Relaxed structures: P-62m Pd2Si(10-10) on P-3m1 ZrTe2(0001)

6 cells of Pd2Si(10-10) on 10 of ZrTe2(0001), with [0001] along [1-100]; the film is strained by +2.8% and −1.1% in the plane and −0.9% along its normal. The learned potential PET-MAD placed the film on the substrate, for up to three pairs of terminations. DFT then relaxed up to 6 Å on each side of the interface, with the rest of the substrate held and the rest of the film rigid, and the same atoms of each slab alone.

The interface (108 Pd, 54 Si, 40 Te and 20 Zr atoms), relaxed in r2SCAN+rVV10:
222
Lattice="0 6.9083 0 -19.9426 0 0 0 0 40.96" pbc="T T F"
Te -17.955 1.147 6.552
Te -13.966 1.147 6.552
Te -9.978 1.147 6.552
Te -5.989 1.147 6.552
Te -2.001 1.147 6.552
Te -15.96 4.601 6.552
Te -11.972 4.601 6.552
Te -7.983 4.601 6.552
Te -3.995 4.601 6.552
Te -0.006 4.601 6.552
Zr -17.962 3.439 8.321
Zr -13.973 3.439 8.321
Zr -9.985 3.439 8.321
Zr -5.996 3.439 8.321
Zr -2.007 3.439 8.321
Zr -15.967 6.893 8.321
Zr -11.979 6.893 8.321
Zr -7.99 6.893 8.321
Zr -4.002 6.893 8.321
Zr -0.013 6.893 8.321
Te -15.966 2.299 10.083
Te -11.977 2.299 10.083
Te -7.989 2.299 10.083
Te -4 2.299 10.083
Te -0.012 2.299 10.083
Te -17.96 5.753 10.083
Te -13.972 5.753 10.083
Te -9.983 5.753 10.083
Te -5.995 5.753 10.083
Te -2.006 5.753 10.083
Te -2.048 1.115 13.255
Te -17.942 1.168 13.283
Te -14.008 1.181 13.307
Te -9.988 1.186 13.304
Te -5.995 1.161 13.254
Te -15.976 4.641 13.298
Te -11.946 4.621 13.3
Te -8.056 4.59 13.297
Te -4.013 4.604 13.257
Te -0.015 4.629 13.259
Zr -12.01 0.037 14.996
Zr -0.014 0.041 14.988
Zr -2 3.391 14.97
Zr -18 3.477 15.014
Zr -13.954 3.503 15.024
Zr -6.025 3.478 14.969
Zr -7.963 6.89 15.002
Zr -4.055 6.875 15.041
Zr -10.022 3.419 15.137
Zr -15.988 6.891 15.082
Te -1.997 5.684 16.724
Te -7.926 2.226 16.818
Te -4.038 2.328 16.773
Te -0.024 2.281 16.829
Te -15.983 2.361 16.762
Te -13.942 5.74 16.844
Te -9.995 5.83 16.78
Te -12.05 2.291 16.933
Te -6.005 5.722 16.87
Te -18.057 5.774 16.872
Pd -17.23 3.295 19.28
Pd -10.677 3.4 19.255
Si -2.572 5.07 19.347
Pd -10.649 6.704 19.293
Pd -17.246 6.804 19.307
Pd -4.068 0.079 19.368
Si -9.037 1.609 19.437
Pd -4.044 3.141 19.353
Si -15.505 1.603 19.455
Si -15.594 5.062 19.516
Si -8.891 5.062 19.516
Pd -12.974 1.626 19.606
Pd -6.446 1.632 19.609
Si -2.199 1.617 19.617
Pd -19.686 1.656 19.587
Pd -19.445 5.082 19.619
Pd -13.064 5.098 19.567
Pd -6.397 5.096 19.587
Pd -1.498 3.528 20.779
Pd -1.501 6.636 20.777
Pd -14.777 3.335 20.879
Pd -8.207 3.306 20.879
Pd -14.799 6.811 20.889
Pd -8.195 6.842 20.888
Si -18.93 3.348 21.143
Si -12.308 3.407 21.144
Si -18.956 6.837 21.139
Si -5.723 3.319 21.158
Si -12.311 6.762 21.153
Si -5.723 6.851 21.169
Pd -16.954 1.617 21.545
Pd -10.435 1.608 21.501
Pd -3.822 5.062 21.465
Pd -16.912 5.05 21.621
Pd -10.287 5.06 21.589
Pd -3.366 1.624 21.777
Pd -0.387 1.619 22.621
Pd -13.599 1.615 22.702
Pd -6.971 1.625 22.716
Pd -13.619 5.073 22.704
Pd -6.984 5.069 22.678
Pd -0.318 5.077 22.733
Si -15.73 3.305 23.091
Si -9.097 3.332 23.099
Si -2.407 3.474 23.062
Si -2.408 6.676 23.061
Si -15.735 6.828 23.097
Si -9.099 6.806 23.1
Pd -18.168 3.312 23.429
Pd -11.506 3.347 23.436
Pd -4.857 3.348 23.422
Pd -18.167 6.826 23.419
Pd -11.503 6.789 23.441
Pd -4.855 6.794 23.418
Si -19.052 1.62 24.892
Pd -16.413 1.61 24.89
Si -12.405 1.62 24.892
Pd -9.765 1.61 24.89
Si -5.757 1.62 24.892
Pd -3.118 1.61 24.89
Pd -14.165 3.343 24.893
Pd -7.517 3.343 24.893
Pd -0.87 3.343 24.893
Si -19.052 5.074 24.892
Pd -16.413 5.064 24.89
Si -12.405 5.074 24.892
Pd -9.765 5.064 24.89
Si -5.757 5.074 24.892
Pd -3.118 5.064 24.89
Pd -14.165 6.797 24.893
Pd -7.517 6.797 24.893
Pd -0.87 6.797 24.893
Pd -18.153 3.348 26.36
Pd -11.506 3.348 26.36
Pd -4.858 3.348 26.36
Pd -18.153 6.802 26.36
Pd -11.506 6.802 26.36
Pd -4.858 6.802 26.36
Si -15.733 3.348 26.737
Si -9.086 3.348 26.737
Si -2.438 3.348 26.737
Si -15.733 6.803 26.737
Si -9.086 6.803 26.737
Si -2.438 6.803 26.737
Pd -13.668 1.622 27.084
Pd -7.02 1.622 27.084
Pd -0.373 1.622 27.084
Pd -13.668 5.077 27.084
Pd -7.02 5.077 27.084
Pd -0.373 5.077 27.084
Pd -16.994 1.623 28.249
Pd -10.346 1.623 28.249
Pd -3.699 1.623 28.249
Pd -16.994 5.077 28.249
Pd -10.346 5.077 28.249
Pd -3.699 5.077 28.249
Si -19.056 3.347 28.597
Si -12.409 3.347 28.597
Si -5.761 3.347 28.597
Si -19.056 6.801 28.597
Si -12.409 6.801 28.597
Si -5.761 6.801 28.597
Pd -14.83 3.348 28.97
Pd -8.183 3.348 28.97
Pd -1.535 3.348 28.97
Pd -14.83 6.803 28.97
Pd -8.183 6.803 28.97
Pd -1.535 6.803 28.97
Pd -19.71 1.621 30.389
Si -15.745 1.622 30.401
Pd -13.063 1.621 30.389
Si -9.098 1.622 30.401
Pd -6.415 1.621 30.389
Si -2.45 1.622 30.401
Pd -19.71 5.075 30.389
Si -15.745 5.076 30.401
Pd -13.063 5.075 30.389
Si -9.098 5.076 30.401
Pd -6.415 5.075 30.389
Si -2.45 5.076 30.401
Pd -17.505 3.35 30.47
Pd -10.858 3.35 30.47
Pd -4.21 3.35 30.47
Pd -17.505 6.804 30.47
Pd -10.858 6.804 30.47
Pd -4.21 6.804 30.47
Pd -14.786 3.348 31.816
Pd -8.139 3.348 31.816
Pd -1.491 3.348 31.816
Pd -14.786 6.803 31.816
Pd -8.139 6.803 31.816
Pd -1.491 6.803 31.816
Si -19.052 3.357 32.343
Si -12.405 3.357 32.343
Si -5.757 3.357 32.343
Si -19.052 6.811 32.343
Si -12.405 6.811 32.343
Si -5.757 6.811 32.343
Pd -16.878 1.623 32.638
Pd -10.231 1.623 32.638
Pd -3.583 1.623 32.638
Pd -16.878 5.077 32.638
Pd -10.231 5.077 32.638
Pd -3.583 5.077 32.638
Pd -13.761 1.618 33.756
Pd -7.113 1.618 33.756
Pd -0.466 1.618 33.756
Pd -13.761 5.072 33.756
Pd -7.113 5.072 33.756
Pd -0.466 5.072 33.756
Si -15.707 3.356 34.029
Si -9.06 3.356 34.029
Si -2.412 3.356 34.029
Si -15.707 6.81 34.029
Si -9.06 6.81 34.029
Si -2.412 6.81 34.029
Pd -18.102 3.349 34.433
Pd -11.455 3.349 34.433
Pd -4.807 3.349 34.433
Pd -18.102 6.803 34.433
Pd -11.455 6.803 34.433
Pd -4.807 6.803 34.433

The strained slab of P-62m Pd2Si(10-10) alone (108 Pd and 54 Si atoms), relaxed in r2SCAN+rVV10:
162
Lattice="0 6.9083 0 -19.9426 0 0 0 0 28.8" pbc="T T F"
Pd -17.38 0.116 6.928
Pd -10.731 0.114 6.928
Pd -4.085 0.115 6.928
Pd -17.379 3.095 6.928
Pd -10.731 3.097 6.928
Pd -4.084 3.096 6.928
Si -16.088 5.06 6.92
Si -9.435 5.06 6.919
Si -2.791 5.06 6.919
Si -15.514 1.605 7.031
Si -8.868 1.605 7.031
Si -2.22 1.605 7.031
Pd -19.745 1.605 7.189
Pd -13.096 1.605 7.19
Pd -6.449 1.605 7.189
Pd -19.397 5.059 7.22
Pd -12.75 5.059 7.218
Pd -6.104 5.059 7.218
Pd -14.834 3.513 8.23
Pd -8.186 3.512 8.232
Pd -1.539 3.513 8.23
Pd -14.834 6.606 8.231
Pd -8.186 6.607 8.233
Pd -1.539 6.606 8.231
Si -19.035 3.295 8.706
Si -12.386 3.297 8.706
Si -5.739 3.296 8.706
Si -19.035 6.823 8.706
Si -12.387 6.821 8.706
Si -5.739 6.822 8.706
Pd -16.981 5.059 9.155
Pd -10.335 5.059 9.152
Pd -3.688 5.059 9.152
Pd -16.625 1.605 9.303
Pd -9.979 1.605 9.303
Pd -3.331 1.605 9.303
Pd -13.71 1.605 10.164
Pd -7.062 1.605 10.164
Pd -0.416 1.605 10.164
Pd -13.638 5.059 10.236
Pd -6.99 5.059 10.236
Pd -0.343 5.059 10.236
Si -15.682 3.424 10.579
Si -9.035 3.424 10.58
Si -2.387 3.425 10.579
Si -15.683 6.694 10.581
Si -9.036 6.694 10.581
Si -2.388 6.693 10.58
Pd -18.173 3.293 10.927
Pd -11.526 3.293 10.927
Pd -4.878 3.293 10.927
Pd -18.174 6.826 10.927
Pd -11.526 6.825 10.927
Pd -4.879 6.825 10.927
Si -19.038 1.608 12.409
Pd -16.398 1.598 12.408
Si -12.39 1.608 12.409
Pd -9.75 1.598 12.408
Si -5.743 1.608 12.409
Pd -3.103 1.598 12.408
Pd -14.15 3.331 12.41
Pd -7.503 3.331 12.41
Pd -0.855 3.331 12.41
Si -19.038 5.062 12.409
Pd -16.398 5.052 12.408
Si -12.39 5.062 12.409
Pd -9.75 5.052 12.408
Si -5.743 5.062 12.409
Pd -3.103 5.052 12.408
Pd -14.15 6.785 12.41
Pd -7.503 6.785 12.41
Pd -0.855 6.785 12.41
Pd -18.139 3.336 13.878
Pd -11.491 3.336 13.878
Pd -4.844 3.336 13.878
Pd -18.139 6.79 13.878
Pd -11.491 6.79 13.878
Pd -4.844 6.79 13.878
Si -15.719 3.337 14.255
Si -9.071 3.337 14.255
Si -2.424 3.337 14.255
Si -15.719 6.791 14.255
Si -9.071 6.791 14.255
Si -2.424 6.791 14.255
Pd -13.653 1.611 14.602
Pd -7.006 1.611 14.602
Pd -0.358 1.611 14.602
Pd -13.653 5.065 14.602
Pd -7.006 5.065 14.602
Pd -0.358 5.065 14.602
Pd -16.979 1.611 15.766
Pd -10.331 1.611 15.766
Pd -3.684 1.611 15.766
Pd -16.979 5.065 15.766
Pd -10.331 5.065 15.766
Pd -3.684 5.065 15.766
Si -19.042 3.335 16.114
Si -12.394 3.335 16.114
Si -5.747 3.335 16.114
Si -19.042 6.789 16.114
Si -12.394 6.789 16.114
Si -5.747 6.789 16.114
Pd -14.816 3.337 16.487
Pd -8.168 3.337 16.487
Pd -1.521 3.337 16.487
Pd -14.816 6.791 16.487
Pd -8.168 6.791 16.487
Pd -1.521 6.791 16.487
Pd -19.696 1.609 17.906
Si -15.731 1.611 17.919
Pd -13.048 1.609 17.906
Si -9.083 1.611 17.919
Pd -6.401 1.609 17.906
Si -2.436 1.611 17.919
Pd -19.696 5.063 17.906
Si -15.731 5.065 17.919
Pd -13.048 5.063 17.906
Si -9.083 5.065 17.919
Pd -6.401 5.063 17.906
Si -2.436 5.065 17.919
Pd -17.491 3.338 17.987
Pd -10.843 3.338 17.987
Pd -4.196 3.338 17.987
Pd -17.491 6.792 17.987
Pd -10.843 6.792 17.987
Pd -4.196 6.792 17.987
Pd -14.772 3.337 19.333
Pd -8.124 3.337 19.333
Pd -1.477 3.337 19.333
Pd -14.772 6.791 19.333
Pd -8.124 6.791 19.333
Pd -1.477 6.791 19.333
Si -19.038 3.345 19.86
Si -12.39 3.345 19.86
Si -5.743 3.345 19.86
Si -19.038 6.799 19.86
Si -12.39 6.799 19.86
Si -5.743 6.799 19.86
Pd -16.864 1.612 20.156
Pd -10.216 1.612 20.156
Pd -3.569 1.612 20.156
Pd -16.864 5.066 20.156
Pd -10.216 5.066 20.156
Pd -3.569 5.066 20.156
Pd -13.746 1.606 21.273
Pd -7.098 1.606 21.273
Pd -0.451 1.606 21.273
Pd -13.746 5.061 21.273
Pd -7.098 5.061 21.273
Pd -0.451 5.061 21.273
Si -15.693 3.344 21.547
Si -9.045 3.344 21.547
Si -2.398 3.344 21.547
Si -15.693 6.798 21.547
Si -9.045 6.798 21.547
Si -2.398 6.798 21.547
Pd -18.088 3.338 21.95
Pd -11.44 3.338 21.95
Pd -4.793 3.338 21.95
Pd -18.088 6.792 21.95
Pd -11.44 6.792 21.95
Pd -4.793 6.792 21.95
